Relaxed structures from a DFT study of the reaction MoO2Cl2 → MoO2Cl* + Cl* (dissociative adsorption) on bare amorphous InGaZnO4

They can include metastable forms, forms that only their symmetry keeps from distorting, and reference structures, such as a clean host or a free molecule. Many lattices were held, and may come from another functional. Learned potentials proposed many of the starting structures, and made any amorphous part.

A slab (12 Ga, 6 H, 12 In, 51 O and 12 Zn atoms), relaxed in r2SCAN+rVV10 with the first 49 atoms held:
93
Lattice="10.829 0 0 0.3179 10.7511 0 0 0 30" pbc="T T F"
H 6.159 1.301 6.038
H 9.985 6.903 6
O 6.706 1.677 6.732
H 1.831 8.44 6.737
O 10.09 6.826 6.95
O 8.868 9.608 7.05
H 6.772 5.285 7.134
O 2.513 8.651 7.381
H 3.297 10.146 7.561
Zn 3.717 7.121 7.902
Zn 6.086 3.032 8.03
O 6.423 4.947 7.963
O 2.601 5.678 8.016
In 7.698 0.346 8.124
Zn 0.766 6.134 8.088
Ga 9.493 8.29 8.071
O 3.888 10.652 8.162
O 5.386 7.717 8.442
O 4.489 2.702 9.114
O 0.259 7.92 9.051
O 1.716 3.176 9.243
Zn 1.709 9.127 9.236
Ga 4.83 9.322 9.173
O 7.258 2.042 9.269
In 2.622 1.39 9.402
H 9.552 5.044 9.396
O 10.501 5.272 9.447
O 6.345 10.305 9.376
O 8.415 7.617 9.45
In 3.377 4.463 9.578
In 6.727 6.307 9.645
O 9.246 10.389 9.787
O 0.994 0.127 9.881
O 3.435 8.629 10.243
In 5.629 1.426 10.6
O 8.09 4.944 10.619
O 4.987 5.459 10.582
Ga 10.218 0.599 10.681
O 9.913 2.411 10.734
Zn 8.079 2.971 10.749
In 10.23 7.105 10.838
In 7.68 9.351 10.783
In 0.573 3.853 10.89
O 3.678 0.929 11.12
O 2.184 5.177 11.183
Zn 4.381 7.154 11.381
O 6.287 7.765 11.385
O 6.467 2.804 11.964
Zn 2.419 8.977 11.968
O 6.562 0.063 12.014
O 0.614 8.411 11.99
O 10.436 5.524 12.199
O 8.833 8.29 12.186
Zn 5.691 4.556 12.297
O 1.511 2.474 12.419
Ga 8.694 4.998 12.431
O 9.99 0.294 12.545
Ga 2.925 1.265 12.805
O 3.23 7.312 12.919
Ga 7.121 7.525 13.128
Ga 10.217 9.246 13.087
In 2.359 5.388 13.234
O 7.148 5.666 13.174
O 9.02 3.409 13.314
O 2.871 10.253 13.299
In 10.674 2.056 13.646
O 4.26 4.576 13.613
In 6.388 1.177 13.683
O 4.346 1.685 13.919
O 5.785 8.4 14.245
Zn 3.893 8.487 14.349
O 8.36 7.845 14.568
O 1.203 4.703 14.821
O 6.538 2.893 14.945
Ga 4.694 3.296 14.872
O 10.685 9.589 14.886
O 1.391 1.504 15.028
Zn 1.888 10.412 15.026
Ga 8.279 3.387 15.054
O 7.459 10.642 15.252
Zn 9.015 0.117 15.437
O 9.402 1.947 15.407
Ga 7.024 8.882 15.55
O 2.524 8.737 15.681
O 8.855 4.955 15.85
Zn 0.841 8.039 15.846
Ga 8.588 6.815 16.114
Ga 10.748 5.039 16.189
In 1.958 3.077 16.266
O 3.91 3.338 16.468
O 10.448 6.854 16.503
O 7.391 7.852 17.013
O 0.488 3.85 17.389

A slab (2 Cl, 12 Ga, 6 H, 12 In, 1 Mo, 53 O and 12 Zn atoms), relaxed in r2SCAN+rVV10 with the first 49 atoms held:
98
Lattice="10.829 0 0 0.3179 10.7511 0 0 0 30" pbc="T T F"
H 6.159 1.301 6.038
H 9.985 6.903 6
O 6.706 1.677 6.732
H 1.831 8.44 6.737
O 10.09 6.826 6.95
O 8.868 9.608 7.05
H 6.772 5.285 7.134
O 2.513 8.651 7.381
H 3.297 10.146 7.561
Zn 3.717 7.121 7.902
Zn 6.086 3.032 8.03
O 6.423 4.947 7.963
O 2.601 5.678 8.016
In 7.698 0.346 8.124
Zn 0.766 6.134 8.088
Ga 9.493 8.29 8.071
O 3.888 10.652 8.162
O 5.386 7.717 8.442
O 4.489 2.702 9.114
O 0.259 7.92 9.051
O 1.716 3.176 9.243
Zn 1.709 9.127 9.236
Ga 4.83 9.322 9.173
O 7.258 2.042 9.269
In 2.622 1.39 9.402
H 9.552 5.044 9.396
O 10.501 5.272 9.447
O 6.345 10.305 9.376
O 8.415 7.617 9.45
In 3.377 4.463 9.578
In 6.727 6.307 9.645
O 9.246 10.389 9.787
O 0.994 0.127 9.881
O 3.435 8.629 10.243
In 5.629 1.426 10.6
O 8.09 4.944 10.619
O 4.987 5.459 10.582
Ga 10.218 0.599 10.681
O 9.913 2.411 10.734
Zn 8.079 2.971 10.749
In 10.23 7.105 10.838
In 7.68 9.351 10.783
In 0.573 3.853 10.89
O 3.678 0.929 11.12
O 2.184 5.177 11.183
Zn 4.381 7.154 11.381
O 6.287 7.765 11.385
O 6.467 2.804 11.964
Zn 2.419 8.977 11.968
O 6.539 0.067 12.005
O 0.596 8.414 12.002
O 10.421 5.477 12.207
O 8.824 8.268 12.168
Zn 5.69 4.561 12.286
Ga 8.689 4.946 12.449
O 9.921 0.287 12.507
O 1.497 2.485 12.456
Ga 2.931 1.281 12.781
O 3.266 7.354 12.936
Ga 7.128 7.518 13.138
Ga 10.171 9.232 13.134
In 2.389 5.459 13.21
O 7.153 5.644 13.176
O 2.804 10.309 13.264
O 9.002 3.324 13.409
In 10.615 1.966 13.594
O 4.257 4.596 13.599
In 6.413 1.197 13.677
O 4.331 1.703 13.931
O 5.8 8.454 14.245
O 8.378 7.874 14.55
Zn 3.902 8.449 14.474
O 1.247 4.72 14.778
O 10.645 9.71 14.838
O 6.501 2.94 14.94
Ga 4.674 3.324 14.866
Zn 1.804 10.361 14.945
O 1.14 1.47 15.101
Ga 8.206 3.484 15.114
O 7.64 10.724 15.153
Ga 7.091 9.006 15.489
O 8.849 5.108 15.704
O 2.508 8.754 15.708
O 9.34 2.221 15.921
Ga 10.736 5.213 15.944
Zn 9.078 0.183 16.009
In 1.922 3.055 16.104
Ga 8.617 6.959 16.177
Zn 0.716 8.462 16.3
O 3.822 3.42 16.44
O 10.473 6.916 16.515
O 7.408 8.024 17
O 0.287 3.828 17.129
Cl 10.659 10.036 17.747
Mo 9.587 2.805 17.981
Cl 7.704 1.395 18.145
O 8.857 4.182 18.619
O 10.561 2.106 19.158

A slab (2 Cl, 12 Ga, 6 H, 12 In, 1 Mo, 53 O and 12 Zn atoms), relaxed in r2SCAN+rVV10 with the first 49 atoms held:
98
Lattice="10.829 0 0 0.3179 10.7511 0 0 0 30" pbc="T T F"
H 6.159 1.301 6.038
H 9.985 6.903 6
O 6.706 1.677 6.732
H 1.831 8.44 6.737
O 10.09 6.826 6.95
O 8.868 9.608 7.05
H 6.772 5.285 7.134
O 2.513 8.651 7.381
H 3.297 10.146 7.561
Zn 3.717 7.121 7.902
Zn 6.086 3.032 8.03
O 6.423 4.947 7.963
O 2.601 5.678 8.016
In 7.698 0.346 8.124
Zn 0.766 6.134 8.088
Ga 9.493 8.29 8.071
O 3.888 10.652 8.162
O 5.386 7.717 8.442
O 4.489 2.702 9.114
O 0.259 7.92 9.051
O 1.716 3.176 9.243
Zn 1.709 9.127 9.236
Ga 4.83 9.322 9.173
O 7.258 2.042 9.269
In 2.622 1.39 9.402
H 9.552 5.044 9.396
O 10.501 5.272 9.447
O 6.345 10.305 9.376
O 8.415 7.617 9.45
In 3.377 4.463 9.578
In 6.727 6.307 9.645
O 9.246 10.389 9.787
O 0.994 0.127 9.881
O 3.435 8.629 10.243
In 5.629 1.426 10.6
O 8.09 4.944 10.619
O 4.987 5.459 10.582
Ga 10.218 0.599 10.681
O 9.913 2.411 10.734
Zn 8.079 2.971 10.749
In 10.23 7.105 10.838
In 7.68 9.351 10.783
In 0.573 3.853 10.89
O 3.678 0.929 11.12
O 2.184 5.177 11.183
Zn 4.381 7.154 11.381
O 6.287 7.765 11.385
O 6.467 2.804 11.964
Zn 2.419 8.977 11.968
O 6.56 0.062 12.01
O 0.615 8.381 12.049
O 10.438 5.505 12.212
O 8.839 8.28 12.155
O 1.506 2.454 12.313
Zn 5.73 4.572 12.268
Ga 8.702 4.975 12.438
O 9.974 0.251 12.539
Ga 2.922 1.268 12.839
O 3.267 7.321 12.939
Ga 7.174 7.536 13.114
In 2.43 5.396 13.215
O 7.176 5.68 13.182
Ga 10.196 9.21 13.158
O 8.989 3.344 13.29
O 2.98 10.211 13.295
In 10.66 2.02 13.543
O 4.316 4.599 13.587
In 6.426 1.189 13.672
O 4.374 1.716 13.938
O 5.89 8.429 14.258
Zn 3.981 8.541 14.324
O 8.502 7.909 14.52
O 1.521 1.492 14.73
O 1.336 4.603 14.824
O 6.582 2.902 14.943
Ga 4.758 3.345 14.858
O 10.769 9.603 14.924
Zn 1.935 10.392 15.016
Ga 8.316 3.391 15.069
O 7.617 10.695 15.201
O 9.578 2.059 15.48
Ga 7.161 8.948 15.518
O 8.973 5.056 15.592
Zn 9.147 0.128 15.728
O 2.638 8.752 15.704
Zn 0.959 8.066 15.899
Ga 10.807 5.016 15.972
Ga 8.744 6.887 16.067
In 2.083 2.863 16.164
O 3.929 3.514 16.433
O 10.606 6.79 16.496
O 7.559 7.912 16.977
O 0.307 3.616 17.179
O 9.494 0.506 17.666
Cl 1.554 0.995 17.809
Cl 8.054 3.299 17.896
Mo 10.054 2.139 17.965
O 10.272 2.226 19.613

A slab (2 Cl, 12 Ga, 6 H, 12 In, 1 Mo, 53 O and 12 Zn atoms), relaxed in r2SCAN+rVV10 with the first 49 atoms held:
98
Lattice="10.829 0 0 0.3179 10.7511 0 0 0 30" pbc="T T F"
H 6.159 1.301 6.038
H 9.985 6.903 6
O 6.706 1.677 6.732
H 1.832 8.44 6.737
O 10.09 6.826 6.95
O 8.868 9.608 7.05
H 6.772 5.285 7.134
O 2.513 8.651 7.381
H 3.297 10.146 7.561
Zn 3.717 7.121 7.902
Zn 6.086 3.032 8.03
O 6.423 4.947 7.963
O 2.601 5.678 8.016
In 7.698 0.346 8.124
Zn 0.766 6.134 8.088
Ga 9.493 8.29 8.071
O 3.888 10.652 8.162
O 5.386 7.717 8.442
O 4.489 2.702 9.114
O 0.259 7.92 9.051
O 1.716 3.176 9.243
Zn 1.709 9.127 9.236
Ga 4.83 9.322 9.173
O 7.258 2.042 9.269
In 2.622 1.39 9.402
H 9.552 5.044 9.396
O 10.501 5.272 9.447
O 8.415 7.617 9.45
O 6.345 10.305 9.376
In 3.377 4.463 9.578
In 6.727 6.307 9.645
O 9.246 10.39 9.787
O 0.994 0.127 9.881
O 3.435 8.628 10.243
In 5.629 1.426 10.6
O 8.09 4.944 10.619
O 4.987 5.459 10.582
Ga 10.218 0.599 10.681
O 9.913 2.411 10.734
Zn 8.079 2.971 10.749
In 10.23 7.105 10.838
In 7.68 9.351 10.783
In 0.573 3.853 10.89
O 3.678 0.929 11.12
O 2.184 5.177 11.183
Zn 4.381 7.154 11.381
O 6.286 7.765 11.385
O 6.467 2.804 11.964
Zn 2.419 8.978 11.968
O 6.57 0.072 12.001
O 8.844 8.276 12.146
O 0.62 8.372 12.051
O 10.426 5.488 12.212
O 1.502 2.45 12.298
Zn 5.733 4.577 12.278
O 9.975 0.25 12.539
Ga 8.697 4.939 12.465
Ga 2.927 1.278 12.843
O 3.274 7.327 12.943
Ga 7.177 7.534 13.109
Ga 10.198 9.205 13.15
In 2.46 5.397 13.207
O 7.176 5.682 13.179
O 2.981 10.215 13.289
O 8.988 3.334 13.383
In 10.664 2.019 13.539
In 6.448 1.233 13.646
O 4.332 4.595 13.611
O 4.389 1.722 13.929
O 5.885 8.421 14.247
Zn 3.982 8.562 14.322
O 8.501 7.939 14.51
O 1.558 1.516 14.706
O 1.353 4.62 14.805
Ga 4.756 3.33 14.887
O 10.789 9.617 14.907
O 6.589 2.911 14.972
Zn 1.945 10.418 15.007
O 7.614 10.712 15.139
Ga 8.326 3.371 15.208
O 9.637 1.998 15.52
Ga 7.146 8.98 15.492
O 8.975 5.105 15.567
Zn 9.141 0.1 15.685
O 2.662 8.795 15.723
Ga 10.816 5.125 15.882
Zn 0.979 8.123 15.917
Ga 8.727 6.927 16.065
In 2.043 2.866 16.186
O 3.898 3.484 16.45
O 10.599 6.862 16.478
O 7.546 7.962 16.966
O 0.291 3.767 17.154
O 8.374 3.248 17.415
Cl 1.266 1.05 17.786
Mo 9.859 2.487 17.859
Cl 9.008 0.204 18.019
O 9.954 2.7 19.512

A slab (2 Cl, 12 Ga, 6 H, 12 In, 1 Mo, 53 O and 12 Zn atoms), relaxed in r2SCAN+rVV10 with the first 49 atoms held:
98
Lattice="10.829 0 0 0.3179 10.7511 0 0 0 30" pbc="T T F"
H 6.159 1.301 6.038
H 9.985 6.903 6
O 6.706 1.677 6.732
H 1.831 8.44 6.737
O 10.09 6.826 6.95
O 8.868 9.608 7.05
H 6.772 5.285 7.134
O 2.513 8.651 7.381
H 3.297 10.146 7.561
Zn 3.717 7.121 7.902
Zn 6.086 3.032 8.03
O 6.423 4.947 7.963
O 2.601 5.678 8.016
In 7.698 0.346 8.124
Zn 0.766 6.134 8.088
Ga 9.493 8.29 8.071
O 3.888 10.652 8.162
O 5.386 7.717 8.442
O 4.489 2.702 9.114
O 0.259 7.92 9.051
O 1.716 3.176 9.243
Zn 1.709 9.127 9.236
Ga 4.83 9.322 9.173
O 7.258 2.042 9.269
In 2.622 1.39 9.402
H 9.552 5.044 9.396
O 10.501 5.272 9.447
O 6.345 10.305 9.376
O 8.415 7.617 9.45
In 3.377 4.463 9.578
In 6.727 6.307 9.645
O 9.246 10.389 9.787
O 0.994 0.127 9.881
O 3.435 8.629 10.243
In 5.629 1.426 10.6
O 8.09 4.944 10.619
O 4.987 5.459 10.582
Ga 10.218 0.599 10.681
O 9.913 2.411 10.734
Zn 8.079 2.971 10.749
In 10.23 7.105 10.838
In 7.68 9.351 10.783
In 0.573 3.853 10.89
O 3.678 0.929 11.12
O 2.184 5.177 11.183
Zn 4.381 7.154 11.381
O 6.287 7.765 11.385
O 6.467 2.804 11.964
Zn 2.419 8.977 11.968
O 6.571 0.073 12.001
O 8.843 8.274 12.144
O 0.619 8.37 12.055
O 10.425 5.488 12.212
O 1.503 2.45 12.299
Zn 5.734 4.578 12.276
O 9.975 0.248 12.54
Ga 8.697 4.939 12.465
Ga 2.929 1.278 12.844
O 3.274 7.326 12.943
Ga 7.18 7.535 13.107
In 2.462 5.395 13.206
O 7.178 5.683 13.18
Ga 10.195 9.202 13.154
O 2.986 10.214 13.289
O 8.987 3.332 13.382
In 10.664 2.02 13.54
In 6.452 1.236 13.646
O 4.334 4.596 13.611
O 4.391 1.723 13.93
O 5.889 8.42 14.246
Zn 3.986 8.56 14.318
O 8.509 7.946 14.508
O 1.558 1.511 14.705
O 1.352 4.616 14.8
Ga 4.757 3.332 14.887
O 10.791 9.616 14.91
O 6.589 2.913 14.975
Zn 1.942 10.412 15.001
O 7.615 10.715 15.139
Ga 8.326 3.374 15.206
O 9.637 2 15.521
Ga 7.147 8.982 15.49
O 8.978 5.108 15.562
Zn 9.144 0.1 15.684
O 2.667 8.793 15.722
Ga 10.819 5.122 15.881
Zn 0.99 8.115 15.919
Ga 8.733 6.93 16.062
In 2.045 2.859 16.185
O 3.897 3.489 16.449
O 10.604 6.86 16.477
O 7.549 7.963 16.962
O 0.296 3.768 17.155
O 8.378 3.255 17.419
Cl 1.272 1.056 17.793
Mo 9.861 2.491 17.862
Cl 9.012 0.209 18.02
O 9.961 2.707 19.514

A slab (2 Cl, 12 Ga, 6 H, 12 In, 1 Mo, 53 O and 12 Zn atoms), relaxed in r2SCAN+rVV10 with the first 49 atoms held:
98
Lattice="10.829 0 0 0.3179 10.7511 0 0 0 30" pbc="T T F"
H 6.159 1.301 6.038
H 9.985 6.903 6
O 6.706 1.677 6.732
H 1.831 8.44 6.737
O 10.09 6.826 6.95
O 8.868 9.608 7.05
H 6.772 5.285 7.134
O 2.513 8.651 7.381
H 3.297 10.146 7.561
Zn 3.717 7.121 7.902
Zn 6.086 3.032 8.03
O 6.423 4.947 7.963
O 2.601 5.678 8.016
In 7.698 0.346 8.124
Zn 0.766 6.134 8.088
Ga 9.493 8.29 8.071
O 3.888 10.652 8.162
O 5.386 7.717 8.442
O 4.489 2.702 9.114
O 0.259 7.92 9.051
O 1.716 3.176 9.243
Zn 1.709 9.127 9.236
Ga 4.83 9.322 9.173
O 7.258 2.042 9.269
In 2.622 1.39 9.402
H 9.552 5.044 9.396
O 10.501 5.272 9.447
O 6.345 10.305 9.376
O 8.415 7.617 9.45
In 3.377 4.463 9.578
In 6.727 6.307 9.645
O 9.246 10.389 9.787
O 0.994 0.127 9.881
O 3.435 8.629 10.243
In 5.629 1.426 10.6
O 8.09 4.944 10.619
O 4.987 5.459 10.582
Ga 10.218 0.599 10.681
O 9.913 2.411 10.734
Zn 8.079 2.971 10.749
In 10.23 7.105 10.838
In 7.68 9.351 10.783
In 0.573 3.853 10.89
O 3.678 0.929 11.12
O 2.184 5.177 11.183
Zn 4.381 7.154 11.381
O 6.287 7.765 11.385
O 6.467 2.804 11.964
Zn 2.419 8.977 11.968
O 0.563 8.502 11.882
O 6.583 0.08 11.988
O 10.426 5.549 12.211
Zn 5.71 4.574 12.308
O 1.527 2.468 12.398
Ga 8.694 4.993 12.438
O 8.745 8.311 12.396
O 9.967 0.339 12.516
Ga 2.944 1.259 12.828
O 3.204 7.303 12.916
Ga 10.232 9.316 13.07
In 2.388 5.36 13.233
O 7.173 5.703 13.205
Ga 7.066 7.551 13.17
O 9.01 3.375 13.275
O 2.87 10.239 13.298
In 6.502 1.286 13.606
In 10.703 2.032 13.64
O 4.303 4.596 13.641
O 4.413 1.69 13.883
O 5.675 8.539 14.097
Zn 3.761 8.476 14.395
O 1.262 4.586 14.779
O 10.721 9.606 14.803
O 6.584 2.955 14.944
Ga 4.73 3.279 14.87
O 1.489 1.485 14.961
O 7.972 7.819 15.012
Zn 1.873 10.381 15.019
O 7.307 0.033 15.12
Ga 8.351 3.331 15.05
O 9.497 1.939 15.407
Ga 6.795 9.226 15.378
Zn 9.157 0.109 15.818
O 9 4.876 15.794
O 2.502 8.764 15.809
Ga 10.899 5.015 16.168
Ga 8.712 6.662 16.17
Zn 0.686 8.384 16.245
In 2.012 2.985 16.274
O 3.966 3.276 16.479
O 10.523 6.804 16.475
O 6.03 9.02 17.096
Cl 4.413 6.171 17.291
O 0.639 3.883 17.425
O 7.62 6.718 17.723
Cl 10.073 9.733 17.704
Mo 6.05 7.498 18.024
O 5.876 7.824 19.653

A slab (2 Cl, 12 Ga, 6 H, 12 In, 1 Mo, 53 O and 12 Zn atoms), relaxed in r2SCAN+rVV10 with the first 49 atoms held:
98
Lattice="10.829 0 0 0.3179 10.7511 0 0 0 30" pbc="T T F"
H 6.159 1.301 6.038
H 9.985 6.903 6
O 6.706 1.677 6.732
H 1.831 8.44 6.737
O 10.09 6.826 6.95
O 8.868 9.608 7.05
H 6.772 5.285 7.134
O 2.513 8.651 7.381
H 3.297 10.146 7.561
Zn 3.717 7.121 7.902
Zn 6.086 3.032 8.03
O 6.423 4.947 7.963
O 2.601 5.678 8.016
In 7.698 0.346 8.124
Zn 0.766 6.134 8.088
Ga 9.493 8.29 8.071
O 3.888 10.652 8.162
O 5.386 7.717 8.442
O 4.489 2.702 9.114
O 0.259 7.92 9.051
O 1.716 3.176 9.243
Zn 1.709 9.127 9.236
Ga 4.83 9.322 9.173
O 7.258 2.042 9.269
In 2.622 1.39 9.402
H 9.552 5.044 9.396
O 10.501 5.272 9.447
O 6.345 10.305 9.376
O 8.415 7.617 9.45
In 3.377 4.463 9.578
In 6.727 6.307 9.645
O 9.246 10.389 9.787
O 0.994 0.127 9.881
O 3.435 8.629 10.243
In 5.629 1.426 10.6
O 8.09 4.944 10.619
O 4.987 5.459 10.582
Ga 10.218 0.599 10.681
O 9.913 2.411 10.734
Zn 8.079 2.971 10.749
In 10.23 7.105 10.838
In 7.68 9.351 10.783
In 0.573 3.853 10.89
O 3.678 0.929 11.12
O 2.184 5.177 11.183
Zn 4.381 7.154 11.381
O 6.287 7.765 11.385
O 6.467 2.804 11.964
Zn 2.419 8.977 11.968
O 6.568 0.091 12.008
O 0.622 8.357 12.041
O 8.85 8.253 12.138
O 10.431 5.425 12.192
Zn 5.683 4.549 12.268
O 9.973 0.24 12.518
O 1.5 2.464 12.473
Ga 8.708 4.916 12.53
Ga 2.96 1.279 12.784
O 3.285 7.401 12.946
Ga 7.064 7.48 13.114
Ga 10.176 9.198 13.128
In 2.391 5.493 13.201
O 7.116 5.618 13.159
O 2.736 10.332 13.327
In 10.545 2.028 13.5
O 8.857 3.237 13.472
O 4.223 4.591 13.513
In 6.559 1.368 13.631
O 4.36 1.694 13.912
O 5.751 8.503 14.247
Zn 3.856 8.655 14.395
O 8.264 7.901 14.478
O 6.439 3.112 14.845
Ga 4.613 3.354 14.814
O 1.446 4.81 14.881
O 10.677 9.48 14.899
O 7.457 0.106 15.028
O 9.166 5.362 15.028
Zn 1.662 10.51 15.009
O 0.754 1.567 15.245
Ga 7.987 3.949 15.212
Ga 7.091 9.181 15.31
O 2.548 8.944 15.755
Ga 10.794 5.211 15.866
Zn 0.953 8.099 16.002
Ga 8.652 7.052 16.114
Zn 9.308 10.196 16.193
In 1.95 2.987 16.287
O 8.767 2.734 16.381
O 3.853 3.428 16.417
O 10.517 6.908 16.592
O 8.082 8.74 16.844
Cl 7.057 5.641 16.927
O 0.211 3.858 17.096
O 9.745 0.487 17.557
Mo 9.929 2.253 17.671
Cl 1.479 1.624 18.379
O 9.27 2.705 19.139

A slab (2 Cl, 12 Ga, 6 H, 12 In, 1 Mo, 53 O and 12 Zn atoms), relaxed in r2SCAN+rVV10 with the first 49 atoms held:
98
Lattice="10.829 0 0 0.3179 10.7511 0 0 0 30" pbc="T T F"
H 6.159 1.301 6.038
H 9.985 6.903 6
O 6.706 1.677 6.732
H 1.831 8.44 6.737
O 10.09 6.826 6.95
O 8.868 9.608 7.05
H 6.772 5.285 7.134
O 2.513 8.651 7.381
H 3.297 10.146 7.561
Zn 3.717 7.121 7.902
Zn 6.086 3.032 8.03
O 6.423 4.947 7.963
O 2.601 5.678 8.016
In 7.698 0.346 8.124
Zn 0.766 6.134 8.088
Ga 9.493 8.29 8.071
O 3.888 10.652 8.162
O 5.386 7.717 8.442
O 4.489 2.702 9.114
O 0.259 7.92 9.051
O 1.716 3.176 9.243
Zn 1.709 9.127 9.236
Ga 4.83 9.322 9.173
O 7.258 2.042 9.269
In 2.622 1.39 9.402
H 9.552 5.044 9.396
O 10.501 5.272 9.447
O 6.345 10.305 9.376
O 8.415 7.617 9.45
In 3.377 4.463 9.578
In 6.727 6.307 9.645
O 9.246 10.389 9.787
O 0.994 0.127 9.881
O 3.435 8.629 10.243
In 5.629 1.426 10.6
O 8.09 4.944 10.619
O 4.987 5.459 10.582
Ga 10.218 0.599 10.681
O 9.913 2.411 10.734
Zn 8.079 2.971 10.749
In 10.23 7.105 10.838
In 7.68 9.351 10.783
In 0.573 3.853 10.89
O 3.678 0.929 11.12
O 2.184 5.177 11.183
Zn 4.381 7.154 11.381
O 6.287 7.765 11.385
O 6.467 2.804 11.964
Zn 2.419 8.977 11.968
O 0.563 8.482 11.936
O 6.571 0.084 11.957
O 10.425 5.539 12.206
Zn 5.708 4.574 12.306
O 1.539 2.492 12.42
Ga 8.694 4.984 12.444
O 8.754 8.317 12.396
O 10.01 0.337 12.538
Ga 2.951 1.268 12.823
O 3.201 7.298 12.907
Ga 10.222 9.324 13.104
In 2.398 5.342 13.231
O 7.168 5.692 13.192
Ga 7.09 7.54 13.177
O 9.008 3.367 13.29
O 2.859 10.253 13.298
In 6.495 1.287 13.58
O 4.304 4.579 13.638
In 10.715 2.06 13.66
O 4.408 1.686 13.892
O 5.704 8.537 14.086
Zn 3.821 8.514 14.322
O 1.254 4.626 14.796
Ga 4.737 3.274 14.886
O 10.729 9.571 14.881
O 7.711 10.705 14.902
O 1.48 1.504 15.006
O 6.583 2.927 14.951
O 7.99 7.794 15.005
Ga 8.338 3.335 15.072
Zn 1.906 10.413 15.051
O 9.519 1.966 15.44
Ga 6.822 9.199 15.374
Zn 9.158 0.125 15.724
O 2.554 8.753 15.729
O 8.969 4.903 15.775
Zn 0.862 8.057 15.855
Ga 10.837 5.002 16.166
In 2.021 3.039 16.295
Ga 8.635 6.675 16.275
O 3.971 3.303 16.489
O 10.509 6.817 16.454
O 6.227 9.536 17.105
O 0.587 3.87 17.417
O 9.009 10.123 17.521
O 6.769 1.22 18.199
Cl 7.637 6.87 18.161
Mo 7.412 10.327 18.22
Cl 7.269 9.672 20.362

A slab (2 Cl, 12 Ga, 6 H, 12 In, 1 Mo, 53 O and 12 Zn atoms), relaxed in r2SCAN+rVV10 with the first 49 atoms held:
98
Lattice="10.829 0 0 0.3179 10.7511 0 0 0 30" pbc="T T F"
H 6.159 1.301 6.038
H 9.985 6.903 6
O 6.706 1.677 6.732
H 1.832 8.44 6.737
O 10.09 6.826 6.95
O 8.868 9.608 7.05
H 6.772 5.285 7.134
O 2.513 8.651 7.381
H 3.297 10.146 7.561
Zn 3.717 7.121 7.902
Zn 6.086 3.032 8.03
O 6.423 4.947 7.963
O 2.601 5.678 8.016
In 7.698 0.346 8.124
Zn 0.766 6.134 8.088
Ga 9.493 8.29 8.071
O 3.888 10.652 8.162
O 5.386 7.717 8.442
O 4.489 2.702 9.114
O 0.259 7.92 9.051
O 1.716 3.176 9.243
Zn 1.709 9.127 9.236
Ga 4.83 9.322 9.173
O 7.258 2.042 9.269
In 2.622 1.39 9.402
H 9.552 5.044 9.396
O 10.501 5.272 9.447
O 8.415 7.617 9.45
O 6.345 10.305 9.376
In 3.377 4.463 9.578
In 6.727 6.307 9.645
O 9.246 10.39 9.787
O 0.994 0.127 9.881
O 3.435 8.628 10.243
In 5.629 1.426 10.6
O 8.09 4.944 10.619
O 4.987 5.459 10.582
Ga 10.218 0.599 10.681
O 9.913 2.411 10.734
Zn 8.079 2.971 10.749
In 10.23 7.105 10.838
In 7.68 9.351 10.783
In 0.573 3.853 10.89
O 3.678 0.929 11.12
O 2.184 5.177 11.183
Zn 4.381 7.154 11.381
O 6.286 7.765 11.385
O 6.467 2.804 11.964
Zn 2.419 8.978 11.968
O 0.564 8.501 11.883
O 6.58 0.078 11.989
O 10.427 5.549 12.211
Zn 5.71 4.574 12.306
O 1.525 2.467 12.396
Ga 8.695 4.996 12.437
O 8.744 8.31 12.396
O 9.965 0.336 12.514
Ga 2.941 1.259 12.827
O 3.204 7.305 12.915
Ga 10.231 9.315 13.07
In 2.388 5.363 13.233
O 7.173 5.703 13.206
Ga 7.065 7.552 13.17
O 9.009 3.376 13.27
O 2.868 10.24 13.298
In 6.495 1.283 13.607
In 10.698 2.03 13.635
O 4.303 4.599 13.638
O 4.408 1.693 13.883
O 5.673 8.537 14.1
Zn 3.758 8.474 14.398
O 1.266 4.593 14.783
O 10.715 9.604 14.804
O 6.581 2.954 14.944
Ga 4.727 3.283 14.869
O 1.483 1.486 14.958
Ga 8.348 3.332 15.045
O 7.974 7.82 15.012
Zn 1.867 10.382 15.018
O 7.3 0.032 15.123
O 9.49 1.937 15.398
Ga 6.794 9.222 15.381
Zn 9.152 0.109 15.818
O 9 4.874 15.789
O 2.498 8.766 15.808
Ga 10.898 5.014 16.169
Ga 8.711 6.659 16.169
Zn 0.681 8.385 16.248
In 2.01 2.984 16.27
O 3.963 3.283 16.477
O 10.52 6.802 16.483
O 6.037 9.017 17.103
Cl 4.407 6.175 17.347
O 0.628 3.87 17.42
O 7.624 6.714 17.725
Cl 10.087 9.752 17.708
Mo 6.061 7.502 18.042
O 5.915 7.843 19.671
